Relaxed point defects in Mg3Sn3Ga6Al4P16 (P-43n)

Each is one defect in a periodic cell, named by the atoms that it adds and removes. Nearby atoms may have rearranged, and its site needn't be the most stable one. Unless it was free, the lattice is the bulk crystal's, which may come from another functional.

Al in place of one P atom (Al9Ga12Mg6P31Sn6, charge -2), relaxed in r2SCAN:
64
Lattice="11.2053 0 0 0 11.2053 0 0 0 11.2053" pbc="T T T"
Ga 2.673 0.007 0.014
Sn 2.794 5.587 0
Sn 8.343 5.628 0.03
P 9.786 4.08 1.314
P 7.127 1.366 1.381
P 1.371 7.134 1.375
P 4.083 9.793 1.394
P 9.749 9.767 1.409
Al 1.416 1.453 1.47
P 4.276 4.278 1.548
P 6.939 7.042 1.542
Ga 11.2 11.169 2.701
Al 8.431 2.794 2.766
Mg 0.012 5.542 2.768
Al 2.784 8.409 2.797
Al 8.387 8.383 2.806
Sn 5.585 11.199 2.814
Al 2.893 2.87 2.874
Ga 5.603 5.659 2.89
P 9.795 1.391 4.084
P 1.341 9.765 4.09
P 7.02 4.22 4.168
P 4.177 7.01 4.229
P 9.683 6.957 4.206
P 6.992 9.665 4.228
P 4.279 1.561 4.28
P 1.569 4.261 4.269
Sn 0.001 2.809 5.585
Ga 5.663 2.895 5.605
Ga 8.322 5.605 5.591
Ga 5.595 8.333 5.606
Sn 0.015 8.353 5.62
Mg 2.785 11.199 5.558
Mg 8.43 11.192 5.593
Ga 2.88 5.605 5.659
P 7.034 1.541 6.953
P 4.229 4.183 7.014
P 9.676 4.243 6.979
P 1.547 6.976 7.028
P 7.011 7.017 7.003
P 4.222 9.685 6.98
P 1.374 1.376 7.123
P 9.833 9.799 7.126
Ga 5.609 5.601 8.325
Sn 5.611 0.048 8.369
Al 2.807 2.775 8.411
Al 8.402 2.815 8.373
Mg -0.001 5.605 8.422
Al 2.813 8.398 8.396
Al 8.419 8.418 8.414
Ga 11.201 11.194 8.489
P 6.981 4.218 9.663
P 4.223 6.979 9.669
P 4.073 1.35 9.8
P 9.767 1.411 9.753
P 1.397 4.08 9.779
P 9.794 7.126 9.836
P 1.411 9.765 9.773
P 7.123 9.838 9.787
Ga 11.2 2.69 11.18
Mg 5.577 2.785 11.196
Mg 5.593 8.431 11.183
Ga 11.19 8.496 11.201
Ga 8.484 11.201 11.189

Sn in place of one Ga atom (Al8Ga11Mg6P32Sn7, charge -1), relaxed in r2SCAN:
64
Lattice="11.2053 0 0 0 11.2053 0 0 0 11.2053" pbc="T T T"
Ga 8.461 0.006 0.013
Sn 2.778 5.615 0.019
Mg 5.599 8.411 0.027
Ga 11.138 8.472 0.023
Mg 5.657 2.862 0.089
P 1.494 1.331 1.332
P 7.116 1.351 1.448
P 9.846 4.033 1.364
P 1.368 7.171 1.407
P 9.78 9.809 1.419
P 7.014 6.96 1.505
P 4.207 4.253 1.563
P 4.205 9.688 1.664
Ga 0.05 11.194 2.678
Al 2.825 2.771 2.782
Al 8.438 2.789 2.788
Mg -0.001 5.581 2.783
Al 8.399 8.363 2.807
Ga 5.618 5.636 2.882
Al 2.782 8.374 2.897
Sn 5.642 11.174 2.964
P 9.883 1.391 4.028
P 1.356 9.819 4.095
P 1.537 4.19 4.182
P 7.013 4.207 4.182
P 4.211 7.007 4.222
P 9.672 6.957 4.221
P 4.213 1.556 4.264
P 7.056 9.624 4.286
Mg 8.453 0.022 5.537
Ga 2.899 5.581 5.538
Mg 2.778 0.008 5.624
Sn 11.201 2.825 5.601
Ga 5.602 2.927 5.607
Ga 8.3 5.612 5.611
Ga 5.599 8.33 5.642
Sn 11.165 8.407 5.612
P 7.026 1.549 6.906
P 1.538 6.961 6.922
P 4.179 4.246 6.98
P 9.663 4.247 6.987
P 6.992 7.007 7.048
P 4.213 9.696 7.014
P 9.753 9.833 7.104
P 1.346 1.398 7.166
Ga 5.562 5.604 8.349
Sn 5.62 0.079 8.376
Al 8.375 2.822 8.372
Al 2.769 2.894 8.352
Mg 0.001 5.639 8.393
Al 2.777 8.367 8.361
Al 8.393 8.438 8.44
Ga 11.104 11.203 8.46
P 4.226 1.702 9.669
P 6.945 4.194 9.658
P 4.189 7.006 9.694
P 1.189 9.655 9.656
P 9.766 1.42 9.808
P 1.361 4.096 9.825
P 9.811 7.152 9.828
P 7.095 9.858 9.832
Sn 3.027 10.975 10.939
Ga 0.039 2.678 11.198
Sn 8.422 5.555 11.157

Sn in place of one Al atom (Al7Ga12Mg6P32Sn7, charge -1), loosely relaxed in r2SCAN:
64
Lattice="11.2053 0 0 0 11.2053 0 0 0 11.2053" pbc="T T T"
Ga 8.431 0.013 0.004
Mg 5.579 2.822 0.019
Sn 8.366 5.629 0.001
Mg 5.549 8.448 0.022
P 1.132 1.269 1.284
P 7.103 1.389 1.419
P 9.783 4.09 1.371
P 4.389 4.514 1.426
P 1.349 7.186 1.396
P 9.728 9.771 1.386
P 4.035 9.888 1.427
P 6.998 7.059 1.528
Sn 3.214 2.431 2.466
Ga 11.071 11.163 2.706
Al 8.391 2.813 2.795
Mg 0.087 5.52 2.788
Al 8.445 8.346 2.809
Al 2.767 8.455 2.807
Ga 5.655 5.741 2.913
Sn 5.633 11.181 2.894
P 9.786 1.4 4.077
P 1.688 4.089 4.089
P 1.325 9.855 4.07
P 6.995 4.232 4.208
P 9.723 6.922 4.204
P 4.188 7.057 4.215
P 7.054 9.606 4.237
P 4.39 1.39 4.542
Sn 0.056 2.815 5.533
Ga 2.898 5.545 5.536
Mg 8.396 0 5.619
Ga 8.337 5.609 5.611
Ga 5.613 8.337 5.624
Sn 11.184 8.393 5.598
Ga 5.665 2.919 5.696
Mg 2.742 11.162 5.672
P 1.538 6.951 6.922
P 7.021 1.544 7.033
P 4.196 4.213 7.04
P 9.711 4.224 6.95
P 7.011 7.011 7.016
P 4.23 9.671 7
P 9.809 9.815 7.142
P 1.35 1.406 7.16
Ga 5.603 5.617 8.34
Al 2.805 8.364 8.335
Sn 5.566 0.044 8.419
Al 2.773 2.808 8.435
Al 8.432 2.826 8.374
Mg 0.018 5.6 8.397
Al 8.396 8.423 8.426
Ga 11.175 0.004 8.491
P 4.209 7.03 9.642
P 6.999 4.214 9.656
P 1.385 9.756 9.748
P 9.745 1.407 9.778
P 9.812 7.132 9.816
P 7.096 9.837 9.816
P 4.02 1.4 9.86
P 1.378 4.084 9.868
Ga 11.107 2.721 11.171
Sn 2.788 5.7 11.201
Ga 11.172 8.499 11.197
Ga 2.631 11.191 11.191

Sn in place of one Ga atom (Al16Ga23Mg12P64Sn13, charge +1), relaxed in r2SCAN:
128
Lattice="11.2053 11.2053 0 11.2053 0 -11.2053 0 11.2053 -11.2053" pbc="T T T"
P 20.991 21.003 -21.003
P 12.534 12.683 -20.927
P 15.432 15.432 -20.872
P 18.182 18.186 -20.877
Ga 11.165 11.179 -19.654
Al 14.037 14.058 -19.563
Al 19.587 19.591 -19.595
Ga 16.814 16.81 -19.515
P 12.579 9.818 -18.335
P 9.82 12.603 -18.339
P 15.425 12.749 -18.175
P 12.734 15.435 -18.172
P 18.218 15.398 -18.214
P 15.398 18.215 -18.22
P 20.875 18.191 -18.189
P 18.189 20.872 -18.187
Sn 11.198 8.392 -16.795
Mg 8.409 11.201 -16.817
Mg 14.005 11.202 -16.802
Sn 11.206 14.005 -16.792
Ga 16.814 14.1 -16.797
Ga 14.102 16.808 -16.807
Ga 19.528 16.806 -16.809
Ga 16.816 19.513 -16.818
P 12.747 6.982 -15.426
P 15.432 9.671 -15.421
P 6.993 12.747 -15.439
P 18.181 12.735 -15.423
P 9.668 15.431 -15.427
P 15.402 15.402 -15.396
P 20.877 15.427 -15.429
P 12.737 18.178 -15.441
P 18.219 18.214 -15.404
P 15.435 20.875 -15.438
P 9.829 9.829 -15.271
P 12.586 12.581 -15.27
Ga 16.815 16.805 -14.097
Al 14.038 19.562 -14.06
Mg 11.204 5.606 -14.008
Al 8.426 8.411 -14.002
Al 14.017 8.394 -14.018
Sn 5.653 11.178 -14.044
Sn 16.804 11.206 -13.995
Al 8.399 14.021 -14.019
Al 13.993 13.993 -13.996
Al 19.586 14.028 -14.029
Mg 11.205 16.807 -14.004
Ga 11.209 11.204 -13.915
P 15.422 6.979 -12.744
P 4.144 12.656 -12.666
P 6.994 15.436 -12.746
P 18.19 15.433 -12.738
P 15.421 18.179 -12.748
P 12.54 20.938 -12.689
P 12.592 4.067 -12.579
P 9.825 7.141 -12.581
P 7.157 9.824 -12.585
P 12.613 9.797 -12.61
P 18.346 9.826 -12.584
P 9.8 12.615 -12.613
P 15.264 12.586 -12.586
P 20.988 12.617 -12.616
P 12.589 15.273 -12.583
P 9.812 18.34 -12.586
Ga 11.165 2.75 -11.229
Sn 8.404 5.608 -11.208
Sn 14.011 5.609 -11.199
Mg 5.643 8.363 -11.242
Mg 16.804 8.406 -11.21
Ga 11.211 8.488 -11.205
Sn 2.728 11.203 -11.196
Ga 8.505 11.205 -11.203
Ga 13.922 11.204 -11.204
Ga 19.681 11.206 -11.204
Ga 11.21 13.919 -11.205
Mg 5.642 14.041 -11.184
Mg 16.806 14.003 -11.211
Sn 8.403 16.806 -11.197
Sn 14.011 16.798 -11.204
Ga 11.168 19.663 -11.184
P 9.816 4.074 -9.821
P 12.588 7.138 -9.825
P 9.803 9.797 -9.799
P 15.276 9.832 -9.821
P 7.146 12.578 -9.82
P 12.614 12.609 -9.799
P 18.338 12.58 -9.819
P 9.832 15.271 -9.831
P 12.593 18.347 -9.833
P 6.988 6.978 -9.661
P 4.165 9.751 -9.741
P 15.433 15.428 -9.669
Ga 11.21 11.206 -8.49
Al 8.406 2.792 -8.419
Mg 11.204 5.609 -8.404
Al 2.769 8.383 -8.381
Al 8.399 8.393 -8.396
Al 13.996 8.42 -8.421
Sn 16.805 11.204 -8.394
Al 8.426 14.003 -8.418
Al 14.019 14.018 -8.4
Mg 11.205 16.808 -8.406
Ga 5.601 5.601 -8.317
Sn 5.651 11.23 -8.344
P 12.581 9.819 -7.14
P 9.83 12.59 -7.145
P 7.008 4.199 -7.009
P 4.197 7.002 -6.999
P 9.666 6.985 -6.98
P 7 9.653 -6.963
P 15.425 12.748 -6.986
P 12.744 15.425 -6.984
Ga 5.601 2.886 -5.611
Ga 2.881 5.601 -5.601
Ga 8.318 5.603 -5.601
Ga 5.6 8.316 -5.59
Sn 11.204 8.403 -5.609
Mg 8.41 11.215 -5.604
Mg 14.007 11.206 -5.619
Sn 11.201 14.013 -5.611
P 4.202 4.201 -4.204
P 7.007 7.005 -4.194
P 9.818 9.819 -4.072
P 12.583 12.583 -4.077
Ga 5.601 5.604 -2.882
Al 2.766 2.822 -2.832
Al 8.406 8.416 -2.79
Ga 11.166 11.234 -2.751

Al in place of one Mg atom (Al17Ga24Mg11P64Sn12, charge +1), relaxed in r2SCAN:
128
Lattice="11.2053 11.2053 0 11.2053 0 -11.2053 0 11.2053 -11.2053" pbc="T T T"
P 12.615 12.613 -21.016
P 21.027 21.007 -20.985
P 15.434 15.411 -20.861
P 18.19 18.185 -20.867
Ga 11.218 11.239 -19.683
Al 13.993 14.014 -19.599
Al 19.598 19.602 -19.597
Ga 16.804 16.808 -19.518
P 12.643 9.877 -18.278
P 9.817 12.594 -18.346
P 12.744 15.435 -18.189
P 18.193 15.384 -18.211
P 15.4 18.216 -18.215
P 20.887 18.203 -18.189
P 18.188 20.868 -18.188
P 15.365 12.679 -18.136
Sn 11.208 8.4 -16.775
Mg 8.391 11.208 -16.814
Al 14.008 11.205 -16.81
Sn 11.208 14.009 -16.834
Ga 16.795 14.08 -16.776
Ga 14.091 16.82 -16.806
Ga 19.524 16.803 -16.807
Ga 16.806 19.526 -16.807
P 15.375 9.736 -15.481
P 12.748 6.97 -15.428
P 6.977 12.739 -15.423
P 18.192 12.733 -15.424
P 9.682 15.418 -15.426
P 15.401 15.411 -15.398
P 20.876 15.423 -15.434
P 12.74 18.189 -15.426
P 18.212 18.213 -15.407
P 15.431 20.877 -15.425
P 9.815 9.827 -15.275
P 12.644 12.527 -15.34
Ga 16.814 16.813 -14.082
Mg 11.2 5.596 -14.004
Al 8.408 8.41 -13.994
Al 13.993 8.397 -14.026
Sn 5.6 11.204 -14.001
Sn 16.806 11.232 -13.992
Al 8.391 14.015 -14.024
Al 14.017 13.991 -14.006
Al 19.602 14.024 -14.018
Mg 11.204 16.818 -14.002
Al 14.016 19.601 -14.024
Ga 11.217 11.172 -13.928
P 15.424 6.993 -12.756
P 6.993 15.434 -12.745
P 18.195 15.43 -12.741
P 15.416 18.186 -12.747
P 12.594 4.066 -12.585
P 9.821 7.138 -12.586
P 7.143 9.828 -12.588
P 12.615 9.793 -12.602
P 18.337 9.82 -12.591
P 4.063 12.59 -12.591
P 9.818 12.612 -12.632
P 15.261 12.59 -12.578
P 21.004 12.61 -12.615
P 12.587 15.261 -12.596
P 9.817 18.351 -12.579
P 12.609 21.002 -12.612
Ga 11.2 2.722 -11.213
Sn 8.407 5.603 -11.204
Sn 14.007 5.601 -11.201
Mg 5.606 8.398 -11.221
Mg 16.806 8.4 -11.203
Ga 11.2 8.48 -11.2
Ga 2.718 11.207 -11.22
Ga 8.492 11.204 -11.209
Ga 13.923 11.202 -11.192
Ga 19.698 11.208 -11.199
Ga 11.209 13.918 -11.205
Mg 5.604 14.008 -11.218
Mg 16.813 14.01 -11.205
Sn 8.406 16.81 -11.2
Sn 14.011 16.807 -11.201
Ga 11.208 19.695 -11.204
P 9.827 4.066 -9.828
P 12.592 7.139 -9.825
P 4.068 9.827 -9.835
P 9.801 9.803 -9.799
P 15.278 9.827 -9.819
P 7.122 12.583 -9.811
P 12.61 12.609 -9.798
P 18.339 12.576 -9.819
P 9.822 15.264 -9.83
P 12.584 18.357 -9.81
P 6.982 6.982 -9.673
P 15.427 15.426 -9.668
Ga 11.207 11.205 -8.483
Al 8.408 2.798 -8.427
Mg 11.199 5.61 -8.41
Al 2.815 8.422 -8.415
Al 8.397 8.387 -8.403
Al 13.995 8.419 -8.416
Sn 5.601 11.174 -8.399
Sn 16.805 11.205 -8.39
Al 8.413 13.995 -8.415
Al 14.017 14.016 -8.396
Mg 11.202 16.801 -8.408
Ga 5.609 5.597 -8.325
P 12.582 9.819 -7.138
P 9.828 12.594 -7.144
P 7.008 4.196 -7.005
P 4.192 6.999 -7.015
P 9.668 6.99 -6.979
P 6.994 9.665 -6.982
P 15.424 12.748 -6.984
P 12.739 15.422 -6.984
Ga 5.601 2.882 -5.603
Ga 2.887 5.588 -5.607
Ga 8.318 5.607 -5.606
Ga 5.592 8.324 -5.635
Sn 11.206 8.405 -5.6
Mg 8.418 11.207 -5.609
Mg 14.007 11.204 -5.609
Sn 11.21 14 -5.599
P 4.201 4.195 -4.197
P 6.988 7.024 -4.198
P 9.825 9.824 -4.065
P 12.587 12.58 -4.066
Ga 5.6 5.6 -2.885
Al 2.789 2.788 -2.799
Al 8.414 8.418 -2.795
Ga 11.206 11.205 -2.717

Sn in place of one Al atom (Al15Ga24Mg12P64Sn13, charge +1), relaxed in r2SCAN:
128
Lattice="11.2053 11.2053 0 11.2053 0 -11.2053 0 11.2053 -11.2053" pbc="T T T"
P 12.538 12.536 -21.082
P 15.511 15.494 -20.955
P 20.995 20.995 -21.011
P 18.19 18.195 -20.878
Ga 11.169 11.167 -19.669
Sn 14.012 14.014 -19.601
Al 19.594 19.599 -19.597
Ga 16.839 16.843 -19.495
P 9.823 12.596 -18.351
P 12.577 9.811 -18.344
P 18.223 15.406 -18.211
P 15.402 18.225 -18.21
P 20.875 18.192 -18.192
P 18.187 20.872 -18.189
P 15.5 12.663 -18.105
P 12.655 15.512 -18.115
Sn 11.196 8.395 -16.798
Mg 8.398 11.206 -16.813
Mg 13.976 11.16 -16.777
Sn 11.167 13.982 -16.765
Ga 16.846 14.118 -16.772
Ga 14.119 16.842 -16.771
Ga 19.536 16.816 -16.802
Ga 16.815 19.533 -16.799
P 12.747 6.982 -15.432
P 15.443 9.666 -15.418
P 6.977 12.741 -15.426
P 18.192 12.731 -15.417
P 9.656 15.435 -15.415
P 15.407 15.404 -15.393
P 20.876 15.424 -15.431
P 12.736 18.194 -15.421
P 18.216 18.215 -15.401
P 15.43 20.88 -15.425
P 9.823 9.83 -15.273
P 12.586 12.582 -15.264
Ga 16.815 16.817 -14.08
Mg 11.203 5.607 -14.017
Al 8.416 8.418 -13.998
Al 14.013 8.398 -14.025
Sn 5.613 11.197 -14.005
Sn 16.806 11.206 -13.99
Al 8.385 14.016 -14.016
Al 13.992 13.998 -13.99
Al 19.596 14.024 -14.023
Mg 11.205 16.81 -13.998
Al 14.021 19.597 -14.022
Ga 11.199 11.201 -13.912
P 15.425 6.989 -12.753
P 6.992 15.442 -12.746
P 18.191 15.429 -12.74
P 15.418 18.185 -12.742
P 12.59 4.065 -12.589
P 9.824 7.14 -12.587
P 7.144 9.822 -12.582
P 12.615 9.801 -12.61
P 18.347 9.824 -12.584
P 4.062 12.583 -12.599
P 9.799 12.618 -12.611
P 15.263 12.588 -12.586
P 20.993 12.61 -12.62
P 12.589 15.273 -12.58
P 9.817 18.346 -12.583
P 12.604 20.993 -12.622
Mg 5.638 13.974 -11.253
Ga 11.166 2.743 -11.239
Sn 8.394 5.616 -11.212
Sn 13.981 5.637 -11.237
Mg 5.603 8.398 -11.214
Mg 16.804 8.41 -11.209
Ga 11.198 8.497 -11.212
Ga 2.742 11.169 -11.247
Ga 8.498 11.201 -11.211
Ga 13.922 11.208 -11.2
Ga 19.687 11.205 -11.203
Ga 11.21 13.92 -11.203
Mg 16.805 14.005 -11.208
Sn 8.41 16.807 -11.199
Sn 14.009 16.805 -11.199
Ga 11.204 19.686 -11.206
P 9.813 4.07 -9.833
P 12.583 7.149 -9.828
P 4.067 9.827 -9.818
P 9.8 9.802 -9.796
P 15.276 9.831 -9.82
P 7.145 12.581 -9.821
P 12.613 12.611 -9.797
P 18.339 12.579 -9.821
P 9.827 15.269 -9.827
P 12.585 18.343 -9.828
P 6.979 6.983 -9.665
P 15.431 15.428 -9.669
Ga 11.208 11.209 -8.486
Al 8.404 2.794 -8.423
Mg 11.157 5.641 -8.437
Al 2.785 8.406 -8.418
Al 8.397 8.388 -8.399
Al 13.996 8.425 -8.419
Sn 5.644 11.165 -8.417
Sn 16.804 11.208 -8.392
Al 8.425 13.997 -8.416
Al 14.019 14.021 -8.397
Mg 11.207 16.805 -8.405
Ga 5.598 5.602 -8.316
P 12.581 9.818 -7.14
P 9.83 12.593 -7.141
P 7.008 4.198 -7.01
P 4.191 7.009 -7.009
P 9.66 6.992 -6.968
P 6.998 9.651 -6.972
P 15.424 12.749 -6.984
P 12.742 15.423 -6.981
Ga 5.602 2.885 -5.606
Ga 2.887 5.598 -5.604
Ga 8.31 5.601 -5.602
Ga 5.6 8.309 -5.602
Sn 11.204 8.409 -5.599
Mg 8.412 11.21 -5.61
Mg 14.006 11.207 -5.611
Sn 11.21 14.005 -5.601
P 4.2 4.194 -4.197
P 7.006 7.007 -4.195
P 9.822 9.826 -4.065
P 12.584 12.58 -4.067
Ga 5.6 5.601 -2.889
Al 2.789 2.787 -2.805
Al 8.412 8.416 -2.792
Ga 11.202 11.206 -2.72

Ga in place of one Mg atom (Al16Ga25Mg11P64Sn12, charge +1), relaxed in r2SCAN:
128
Lattice="11.2053 11.2053 0 11.2053 0 -11.2053 0 11.2053 -11.2053" pbc="T T T"
P 12.614 12.613 -21.016
P 21.029 21.007 -20.983
P 15.434 15.409 -20.86
P 18.19 18.185 -20.868
Ga 11.22 11.24 -19.679
Al 13.989 14.012 -19.598
Al 19.598 19.602 -19.597
Ga 16.805 16.807 -19.519
P 12.644 9.878 -18.278
P 9.816 12.594 -18.346
P 12.743 15.434 -18.189
P 18.191 15.382 -18.211
P 15.4 18.215 -18.216
P 20.887 18.203 -18.19
P 18.188 20.868 -18.188
P 15.363 12.678 -18.137
Sn 11.208 8.402 -16.777
Mg 8.39 11.208 -16.814
Ga 14.009 11.205 -16.807
Sn 11.208 14.008 -16.835
Ga 16.793 14.077 -16.775
Ga 14.091 16.82 -16.806
Ga 19.524 16.802 -16.808
Ga 16.805 19.525 -16.808
P 15.377 9.734 -15.481
P 12.748 6.972 -15.43
P 6.977 12.739 -15.422
P 18.192 12.732 -15.425
P 9.682 15.418 -15.426
P 15.402 15.411 -15.398
P 20.877 15.422 -15.435
P 12.74 18.189 -15.427
P 18.212 18.212 -15.408
P 15.431 20.877 -15.425
P 9.815 9.827 -15.275
P 12.643 12.529 -15.34
Ga 16.815 16.813 -14.082
Mg 11.201 5.596 -14.005
Al 8.408 8.409 -13.994
Al 13.991 8.398 -14.027
Sn 5.6 11.204 -14.001
Sn 16.806 11.231 -13.994
Al 8.391 14.016 -14.024
Al 14.02 13.991 -14.007
Al 19.603 14.023 -14.018
Mg 11.205 16.818 -14.002
Al 14.016 19.601 -14.025
Ga 11.218 11.171 -13.931
P 15.424 6.994 -12.757
P 6.993 15.435 -12.745
P 18.195 15.429 -12.741
P 15.416 18.186 -12.747
P 12.595 4.066 -12.586
P 9.821 7.137 -12.587
P 7.143 9.828 -12.589
P 12.614 9.793 -12.602
P 18.338 9.82 -12.591
P 4.063 12.59 -12.591
P 9.819 12.613 -12.633
P 15.262 12.588 -12.58
P 21.004 12.609 -12.615
P 12.588 15.26 -12.598
P 9.817 18.351 -12.579
P 12.61 21.002 -12.612
Ga 11.2 2.722 -11.214
Sn 8.407 5.602 -11.204
Sn 14.007 5.6 -11.201
Mg 5.606 8.398 -11.221
Mg 16.806 8.4 -11.203
Ga 11.199 8.479 -11.201
Ga 2.718 11.207 -11.22
Ga 8.493 11.204 -11.21
Ga 13.923 11.201 -11.192
Ga 19.699 11.207 -11.198
Ga 11.209 13.918 -11.205
Mg 5.604 14.008 -11.218
Mg 16.813 14.009 -11.206
Sn 8.406 16.81 -11.2
Sn 14.012 16.807 -11.201
Ga 11.208 19.695 -11.204
P 9.827 4.066 -9.828
P 12.592 7.14 -9.826
P 4.069 9.828 -9.834
P 9.802 9.803 -9.8
P 15.278 9.827 -9.819
P 7.122 12.583 -9.811
P 12.611 12.609 -9.799
P 18.339 12.576 -9.819
P 9.822 15.265 -9.83
P 12.584 18.358 -9.809
P 6.982 6.982 -9.674
P 15.427 15.425 -9.669
Ga 11.208 11.205 -8.483
Al 8.407 2.799 -8.427
Mg 11.199 5.61 -8.411
Al 2.818 8.423 -8.413
Al 8.397 8.387 -8.404
Al 13.996 8.418 -8.415
Sn 5.601 11.174 -8.398
Sn 16.805 11.205 -8.39
Al 8.413 13.995 -8.415
Al 14.017 14.016 -8.396
Mg 11.203 16.801 -8.408
Ga 5.609 5.597 -8.326
P 12.582 9.819 -7.138
P 9.829 12.594 -7.144
P 7.008 4.196 -7.005
P 4.193 7 -7.015
P 9.668 6.991 -6.979
P 6.995 9.665 -6.982
P 15.424 12.747 -6.985
P 12.739 15.422 -6.985
Ga 5.601 2.882 -5.603
Ga 2.888 5.588 -5.607
Ga 8.318 5.608 -5.606
Ga 5.592 8.326 -5.636
Sn 11.207 8.404 -5.6
Mg 8.42 11.207 -5.61
Mg 14.007 11.204 -5.609
Sn 11.211 14 -5.6
P 4.201 4.196 -4.197
P 6.988 7.025 -4.197
P 9.826 9.823 -4.066
P 12.588 12.58 -4.067
Ga 5.6 5.6 -2.885
Al 2.79 2.788 -2.799
Al 8.415 8.418 -2.795
Ga 11.207 11.205 -2.718

Al in place of one Sn atom (Al17Ga24Mg12P64Sn11, charge -1), relaxed in r2SCAN:
128
Lattice="11.2053 11.2053 0 11.2053 0 -11.2053 0 11.2053 -11.2053" pbc="T T T"
P 12.613 12.617 -21.003
P 21.003 21.009 -21
P 15.344 15.52 -20.94
P 18.181 18.191 -20.874
Ga 11.211 11.215 -19.693
Al 14.043 14.059 -19.641
Ga 16.772 16.784 -19.559
Al 19.591 19.597 -19.602
P 12.578 9.819 -18.341
P 9.826 12.595 -18.343
P 15.415 12.756 -18.201
P 12.743 15.427 -18.192
P 18.208 15.405 -18.224
P 15.398 18.214 -18.224
P 20.871 18.197 -18.184
P 18.187 20.873 -18.186
Sn 11.211 8.394 -16.795
Mg 8.403 11.209 -16.811
Mg 14.011 11.207 -16.815
Sn 11.215 14.013 -16.809
Ga 16.807 14.089 -16.817
Ga 14.093 16.81 -16.817
Ga 19.522 16.803 -16.81
Ga 16.8 19.518 -16.814
P 12.746 6.979 -15.421
P 15.425 9.67 -15.418
P 6.976 12.737 -15.42
P 18.183 12.736 -15.427
P 9.668 15.424 -15.429
P 15.405 15.402 -15.403
P 20.881 15.436 -15.421
P 12.742 18.189 -15.429
P 18.215 18.217 -15.404
P 15.436 20.879 -15.423
P 9.825 9.826 -15.271
P 12.582 12.58 -15.272
Ga 16.812 16.808 -14.091
Mg 11.248 5.573 -13.963
Al 8.422 8.41 -13.991
Al 14.045 8.358 -13.988
Sn 5.595 11.212 -13.985
Sn 16.81 11.2 -13.999
Al 8.385 14.023 -14.016
Al 13.994 13.993 -14.003
Al 19.599 14.019 -14.025
Mg 11.203 16.81 -14.009
Al 14.015 19.602 -14.023
Ga 11.213 11.195 -13.911
P 15.343 6.901 -12.679
P 6.981 15.431 -12.74
P 18.197 15.432 -12.739
P 15.421 18.187 -12.745
P 9.831 7.138 -12.582
P 7.146 9.825 -12.586
P 12.616 9.787 -12.608
P 18.342 9.815 -12.578
P 4.059 12.598 -12.583
P 9.797 12.61 -12.615
P 15.267 12.588 -12.589
P 21.008 12.623 -12.612
P 12.589 15.271 -12.583
P 9.819 18.345 -12.583
P 12.61 21.005 -12.609
P 12.667 4.129 -12.497
Ga 11.241 2.75 -11.229
Sn 8.417 5.605 -11.202
Al 14.009 5.603 -11.211
Mg 5.603 8.407 -11.211
Ga 11.245 8.45 -11.174
Mg 16.766 8.361 -11.24
Ga 2.717 11.216 -11.203
Ga 8.491 11.203 -11.198
Ga 13.924 11.196 -11.207
Ga 19.697 11.208 -11.21
Ga 11.202 13.918 -11.205
Mg 16.811 14.004 -11.211
Mg 5.557 14.055 -11.177
Sn 8.394 16.81 -11.202
Sn 14.008 16.807 -11.202
Ga 11.201 19.696 -11.203
P 12.673 7.066 -9.91
P 9.833 4.066 -9.827
P 4.071 9.831 -9.82
P 9.806 9.791 -9.802
P 15.275 9.822 -9.824
P 7.126 12.591 -9.832
P 12.612 12.608 -9.799
P 18.343 12.579 -9.818
P 9.824 15.273 -9.827
P 12.587 18.345 -9.824
P 6.983 6.983 -9.67
P 15.432 15.427 -9.668
Al 13.97 8.378 -8.458
Ga 11.207 11.195 -8.484
Al 8.42 2.797 -8.423
Mg 11.249 5.63 -8.45
Al 2.79 8.421 -8.415
Al 8.396 8.393 -8.394
Sn 5.603 11.214 -8.394
Sn 16.799 11.2 -8.402
Al 8.411 13.996 -8.42
Al 14.017 14.017 -8.395
Mg 11.2 16.809 -8.401
Ga 5.606 5.603 -8.313
P 12.592 9.808 -7.145
P 9.83 12.593 -7.142
P 7.011 4.194 -7.004
P 4.195 7.01 -7.009
P 9.676 6.977 -6.992
P 6.983 9.666 -6.983
P 15.428 12.747 -6.983
P 12.74 15.423 -6.98
Ga 5.595 2.892 -5.591
Ga 2.888 5.6 -5.595
Ga 8.319 5.608 -5.599
Ga 5.602 8.321 -5.594
Sn 11.204 8.401 -5.608
Mg 8.406 11.207 -5.611
Mg 14.004 11.203 -5.608
Sn 11.205 14.004 -5.592
P 4.196 4.198 -4.186
P 7.001 7.006 -4.188
P 9.827 9.826 -4.069
P 12.595 12.59 -4.061
Al 2.761 2.827 -2.757
Ga 5.566 5.63 -2.846
Al 8.412 8.416 -2.794
Ga 11.206 11.214 -2.717
